Relaxed structures from a DFT study of CO adsorbed on fluorinated wurtzite ZnO(10-10), with 11.9 F per nm²

They can include metastable forms and reference structures, such as a clean host or a free molecule. Learned potentials proposed many of the starting structures, and made any amorphous part.

A slab (CF32O49Zn64), relaxed in r2SCAN+rVV10 with the first 72 atoms held:
146
Lattice="12.9027 0 0 0 10.3924 0 0 0 30" pbc="T T F"
F 0.228 5.084 5
F 6.679 5.086 5.002
F 0.231 10.291 5
F 6.679 10.28 5.001
F 3.348 4.795 5.56
F 9.8 4.792 5.567
F 3.35 9.99 5.565
F 9.803 9.985 5.575
Zn 5.143 0.086 6.165
Zn 11.598 0.092 6.163
Zn 5.142 5.278 6.165
Zn 11.596 5.282 6.166
Zn 1.609 5.006 6.352
Zn 8.059 5.004 6.354
Zn 1.609 10.204 6.354
Zn 8.057 10.197 6.355
O 4.894 1.881 6.752
O 11.345 1.885 6.753
O 4.891 7.072 6.755
O 11.343 7.074 6.755
F 1.657 1.815 6.924
F 8.106 1.809 6.923
F 1.655 7.01 6.924
F 8.105 7.008 6.924
Zn 6.365 2.623 7.646
Zn 12.816 2.628 7.646
O 0.067 4.546 7.565
O 6.515 4.541 7.564
Zn 6.362 7.818 7.645
Zn 12.815 7.821 7.645
O 0.065 9.74 7.562
O 6.511 9.736 7.564
Zn 3.394 2.386 7.68
Zn 9.843 2.387 7.68
Zn 3.392 7.582 7.68
Zn 9.842 7.583 7.68
F 2.96 4.326 7.984
F 9.396 4.321 7.989
F 2.952 9.521 7.987
F 9.393 9.515 7.994
Zn 0.012 5.168 9.414
Zn 6.463 5.165 9.413
Zn 0.011 10.362 9.412
Zn 6.462 10.361 9.413
O 0.015 1.943 9.505
O 6.466 1.941 9.506
O 0.015 7.141 9.506
O 6.466 7.138 9.506
O 3.229 1.921 9.574
O 9.68 1.92 9.573
O 3.228 7.118 9.574
O 9.68 7.115 9.574
Zn 3.212 5.186 9.766
Zn 9.664 5.185 9.766
Zn 3.213 10.382 9.767
Zn 9.664 10.382 9.767
Zn 1.595 2.583 10.441
Zn 4.875 2.57 10.447
Zn 8.046 2.583 10.441
Zn 11.327 2.569 10.447
Zn 1.595 7.781 10.441
Zn 4.876 7.765 10.447
Zn 8.047 7.78 10.441
Zn 11.326 7.766 10.447
O 1.552 4.545 10.519
O 4.884 4.542 10.481
O 8.002 4.544 10.52
O 11.336 4.541 10.481
O 1.551 9.742 10.519
O 4.884 9.737 10.481
O 8.002 9.741 10.52
O 11.336 9.738 10.481
O 4.918 1.948 12.313
O 8.028 1.933 12.301
O 1.602 1.964 12.3
O 11.382 1.966 12.344
Zn 4.89 5.156 12.349
Zn 11.341 5.195 12.342
O 1.531 7.146 12.308
O 4.867 7.133 12.342
O 8.001 7.164 12.314
O 11.312 7.163 12.348
Zn 4.893 10.377 12.341
Zn 1.57 0.004 12.37
Zn 1.564 5.183 12.379
Zn 8.002 5.199 12.373
Zn 8.031 10.362 12.397
Zn 11.339 10.379 12.354
Zn 9.683 2.596 13.025
Zn 3.255 2.578 13.091
Zn 3.2 7.79 13.054
Zn 9.644 7.816 13.09
O 3.216 4.528 13.217
O 9.683 4.54 13.193
O 3.224 9.725 13.211
O 6.452 4.509 13.305
O 0.001 9.715 13.312
O 6.441 9.724 13.308
O 9.713 9.751 13.298
Zn 6.482 2.535 13.425
Zn 0.062 2.623 13.391
O 12.882 4.61 13.407
Zn 6.444 7.761 13.423
Zn 12.901 7.752 13.407
F 9.473 1.843 14.834
F 2.839 6.91 14.822
F 9.382 6.851 14.835
F 3.483 1.754 14.858
Zn 0.048 0.102 15.092
O 0.389 1.948 15.132
Zn 9.809 4.917 15.081
Zn 3.405 4.974 15.11
Zn 3.446 10.177 15.102
Zn 6.334 0.005 15.181
Zn 6.336 5.154 15.172
Zn 0.03 5.28 15.24
O 6.484 7.07 15.239
Zn 9.757 10.274 15.213
O 6.535 1.9 15.258
O 12.878 7.206 15.305
F 8.059 9.4 15.636
F 8.036 4.338 15.847
F 1.708 9.576 15.844
F 1.723 4.48 15.986
O 4.863 4.46 16.082
O 4.895 9.598 16.08
O 11.412 10.03 16.167
Zn 8.063 7.537 16.414
Zn 8.079 2.353 16.533
C 10.884 4.053 16.48
Zn 1.644 7.631 16.474
Zn 1.423 2.464 16.634
Zn 5.055 2.633 16.587
Zn 5.168 7.805 16.65
O 12.115 4.275 16.679
Zn 11.654 8.126 16.652
O 10.292 3.104 17.097
F 9.214 0.833 17.167
Zn 11.213 1.337 17.232
F 9.863 7.652 17.178
F 3.197 2.306 17.306
F 3.369 7.317 17.251
F 6.606 2.533 17.786
F 6.729 7.592 17.802
F 0.275 7.922 17.819
F 0.088 1.632 17.856

A slab (CF32O49Zn64), relaxed in r2SCAN+rVV10 with the first 72 atoms held:
146
Lattice="12.9027 0 0 0 10.3924 0 0 0 30" pbc="T T F"
F 0.228 5.084 5
F 6.679 5.086 5.002
F 0.231 10.291 5
F 6.679 10.28 5.001
F 3.348 4.795 5.56
F 9.8 4.792 5.567
F 3.35 9.99 5.565
F 9.803 9.985 5.575
Zn 5.143 0.086 6.165
Zn 11.598 0.092 6.163
Zn 5.142 5.278 6.165
Zn 11.596 5.282 6.166
Zn 1.609 5.006 6.352
Zn 8.059 5.004 6.354
Zn 1.609 10.204 6.354
Zn 8.057 10.197 6.355
O 4.894 1.881 6.752
O 11.345 1.885 6.753
O 4.891 7.072 6.755
O 11.343 7.074 6.755
F 1.657 1.815 6.924
F 8.106 1.809 6.923
F 1.655 7.01 6.924
F 8.105 7.008 6.924
Zn 6.365 2.623 7.646
Zn 12.816 2.628 7.646
O 0.067 4.546 7.565
O 6.515 4.541 7.564
Zn 6.362 7.818 7.645
Zn 12.815 7.821 7.645
O 0.065 9.74 7.562
O 6.511 9.736 7.564
Zn 3.394 2.386 7.68
Zn 9.843 2.387 7.68
Zn 3.392 7.582 7.68
Zn 9.842 7.583 7.68
F 2.96 4.326 7.984
F 9.396 4.321 7.989
F 2.952 9.521 7.987
F 9.393 9.515 7.994
Zn 0.012 5.168 9.414
Zn 6.463 5.165 9.413
Zn 0.011 10.362 9.412
Zn 6.462 10.361 9.413
O 0.015 1.943 9.505
O 6.466 1.941 9.506
O 0.015 7.141 9.506
O 6.466 7.138 9.506
O 3.229 1.921 9.574
O 9.68 1.92 9.573
O 3.228 7.118 9.574
O 9.68 7.115 9.574
Zn 3.212 5.186 9.766
Zn 9.664 5.185 9.766
Zn 3.213 10.382 9.767
Zn 9.664 10.382 9.767
Zn 1.595 2.583 10.441
Zn 4.875 2.57 10.447
Zn 8.046 2.583 10.441
Zn 11.327 2.569 10.447
Zn 1.595 7.781 10.441
Zn 4.876 7.765 10.447
Zn 8.047 7.78 10.441
Zn 11.326 7.766 10.447
O 1.552 4.545 10.519
O 4.884 4.542 10.481
O 8.002 4.544 10.52
O 11.336 4.541 10.481
O 1.551 9.742 10.519
O 4.884 9.737 10.481
O 8.002 9.741 10.52
O 11.336 9.738 10.481
O 1.55 1.973 12.309
O 4.892 1.953 12.341
O 8.002 1.952 12.309
O 11.347 1.953 12.344
Zn 4.899 5.182 12.343
Zn 11.363 5.185 12.339
O 1.552 7.165 12.311
O 4.896 7.155 12.348
O 7.999 7.154 12.318
Zn 4.912 10.37 12.346
Zn 11.348 10.368 12.35
Zn 1.566 0.01 12.365
Zn 1.569 5.202 12.376
Zn 8.017 5.19 12.374
O 11.341 7.158 12.351
Zn 8.026 10.379 12.381
Zn 3.22 2.615 13.041
Zn 9.666 2.593 13.049
Zn 3.219 7.808 13.047
Zn 9.66 7.777 13.083
O 9.694 4.534 13.184
O 3.232 4.55 13.213
O 3.231 9.747 13.194
O 9.689 9.718 13.218
O 6.452 4.545 13.323
O 0.008 4.573 13.347
O 6.462 9.728 13.33
O 0.012 9.754 13.328
Zn 0.016 2.603 13.414
Zn 6.467 2.573 13.423
Zn 0.018 7.785 13.424
Zn 6.471 7.761 13.452
F 9.416 1.723 14.826
F 2.957 1.784 14.829
F 2.974 6.956 14.833
F 9.39 6.917 14.873
Zn 3.401 5.005 15.11
Zn 9.864 4.98 15.072
Zn 3.383 10.232 15.078
Zn 9.847 10.156 15.119
Zn 6.373 0.001 15.19
Zn 12.838 0.087 15.162
Zn 6.358 5.233 15.175
Zn 12.803 5.258 15.208
O 6.507 1.923 15.261
O 0.083 2.001 15.266
O 6.5 7.147 15.314
O 0.075 7.176 15.278
F 8.115 4.319 15.735
F 1.664 4.464 15.899
F 1.666 9.637 15.867
F 8.116 9.584 15.864
O 4.885 4.481 16.058
O 11.321 4.505 16.081
O 4.848 9.73 16.051
O 11.366 9.776 16.073
Zn 8.068 2.374 16.434
Zn 1.616 2.464 16.48
Zn 1.635 7.639 16.46
Zn 5.143 2.681 16.632
Zn 11.591 2.701 16.65
Zn 8.042 7.56 16.582
Zn 5.112 7.944 16.644
Zn 11.654 7.992 16.669
F 3.352 2.227 17.264
F 9.797 2.233 17.261
F 3.356 7.396 17.271
F 9.868 7.612 17.29
F 0.227 2.554 17.824
F 6.703 2.595 17.795
F 0.28 7.777 17.833
F 6.617 8.019 17.853
C 8.095 5.744 18.034
O 8.222 5.123 18.958

A slab (CF32O49Zn64), relaxed in r2SCAN+rVV10 with the first 72 atoms held:
146
Lattice="12.9027 0 0 0 10.3924 0 0 0 30" pbc="T T F"
F 0.228 5.084 5
F 6.679 5.086 5.002
F 0.231 10.291 5
F 6.679 10.28 5.001
F 3.348 4.795 5.56
F 9.8 4.792 5.567
F 3.35 9.99 5.565
F 9.803 9.985 5.575
Zn 5.143 0.086 6.165
Zn 11.598 0.092 6.163
Zn 5.142 5.278 6.165
Zn 11.596 5.282 6.166
Zn 1.609 5.006 6.352
Zn 8.059 5.004 6.354
Zn 1.609 10.204 6.354
Zn 8.057 10.197 6.355
O 4.894 1.881 6.752
O 11.345 1.885 6.753
O 4.891 7.072 6.755
O 11.343 7.074 6.755
F 1.657 1.815 6.924
F 8.106 1.809 6.923
F 1.655 7.01 6.924
F 8.105 7.008 6.924
Zn 6.365 2.623 7.646
Zn 12.816 2.628 7.646
O 0.067 4.546 7.565
O 6.515 4.541 7.564
Zn 6.362 7.818 7.645
Zn 12.815 7.821 7.645
O 0.065 9.74 7.562
O 6.511 9.736 7.564
Zn 3.394 2.386 7.68
Zn 9.843 2.387 7.68
Zn 3.392 7.582 7.68
Zn 9.842 7.583 7.68
F 2.96 4.326 7.984
F 9.396 4.321 7.989
F 2.952 9.521 7.987
F 9.393 9.515 7.994
Zn 0.012 5.168 9.414
Zn 6.463 5.165 9.413
Zn 0.011 10.362 9.412
Zn 6.462 10.361 9.413
O 0.015 1.943 9.505
O 6.466 1.941 9.506
O 0.015 7.141 9.506
O 6.466 7.138 9.506
O 3.229 1.921 9.574
O 9.68 1.92 9.573
O 3.228 7.118 9.574
O 9.68 7.115 9.574
Zn 3.212 5.186 9.766
Zn 9.664 5.185 9.766
Zn 3.213 10.382 9.767
Zn 9.664 10.382 9.767
Zn 1.595 2.583 10.441
Zn 4.875 2.57 10.447
Zn 8.046 2.583 10.441
Zn 11.327 2.569 10.447
Zn 1.595 7.781 10.441
Zn 4.876 7.765 10.447
Zn 8.047 7.78 10.441
Zn 11.326 7.766 10.447
O 1.552 4.545 10.519
O 4.884 4.542 10.481
O 8.002 4.544 10.52
O 11.336 4.541 10.481
O 1.551 9.742 10.519
O 4.884 9.737 10.481
O 8.002 9.741 10.52
O 11.336 9.738 10.481
O 1.549 1.962 12.309
O 4.895 1.95 12.342
O 8.006 1.959 12.309
O 11.348 1.957 12.344
Zn 4.9 5.173 12.348
O 4.888 7.148 12.341
O 11.344 7.15 12.344
O 1.544 7.16 12.311
O 7.997 7.156 12.304
Zn 4.906 10.368 12.348
Zn 11.36 10.374 12.344
Zn 1.564 5.197 12.378
Zn 8.022 5.193 12.377
Zn 11.355 5.174 12.35
Zn 1.571 10.391 12.374
Zn 8.023 10.389 12.375
Zn 3.217 2.597 13.046
Zn 3.211 7.796 13.046
Zn 9.666 7.792 13.043
Zn 9.671 2.604 13.052
O 3.231 4.534 13.208
O 9.686 4.54 13.213
O 3.237 9.734 13.214
O 9.691 9.731 13.207
O 6.459 4.547 13.333
O 0.011 9.738 13.327
O 6.463 9.74 13.335
Zn 0.018 2.597 13.423
Zn 6.469 2.577 13.419
O 0.007 4.566 13.352
Zn 0.009 7.766 13.445
Zn 6.463 7.768 13.417
F 2.976 1.748 14.832
F 9.423 1.741 14.831
F 2.971 6.926 14.825
F 9.358 6.923 14.807
Zn 3.386 4.973 15.107
Zn 9.845 5.003 15.114
Zn 3.407 10.194 15.107
Zn 9.861 10.182 15.094
Zn 6.373 0.034 15.188
Zn 12.837 0.029 15.17
Zn 6.351 5.223 15.19
Zn 12.789 5.273 15.216
O 0.082 1.948 15.258
O 6.527 1.951 15.266
O 6.498 7.143 15.265
O 0.061 7.182 15.3
F 1.65 4.425 15.893
F 8.11 4.418 15.887
F 1.677 9.621 15.89
F 8.13 9.608 15.877
O 11.325 4.452 16.049
O 4.873 4.47 16.06
O 4.889 9.701 16.073
O 11.345 9.73 16.076
Zn 1.638 7.599 16.438
Zn 8.06 7.601 16.442
Zn 1.608 2.424 16.471
Zn 8.069 2.419 16.468
Zn 11.588 2.663 16.632
Zn 5.14 2.682 16.655
Zn 5.15 7.905 16.654
Zn 11.611 8.02 16.89
F 9.792 7.342 17.228
F 3.343 2.208 17.265
F 9.801 2.168 17.267
F 3.37 7.403 17.253
F 0.211 2.458 17.82
F 6.683 2.512 17.82
F 6.7 7.742 17.814
F 0.336 7.654 17.869
C 11.152 9.377 18.885
O 10.995 10.271 19.546
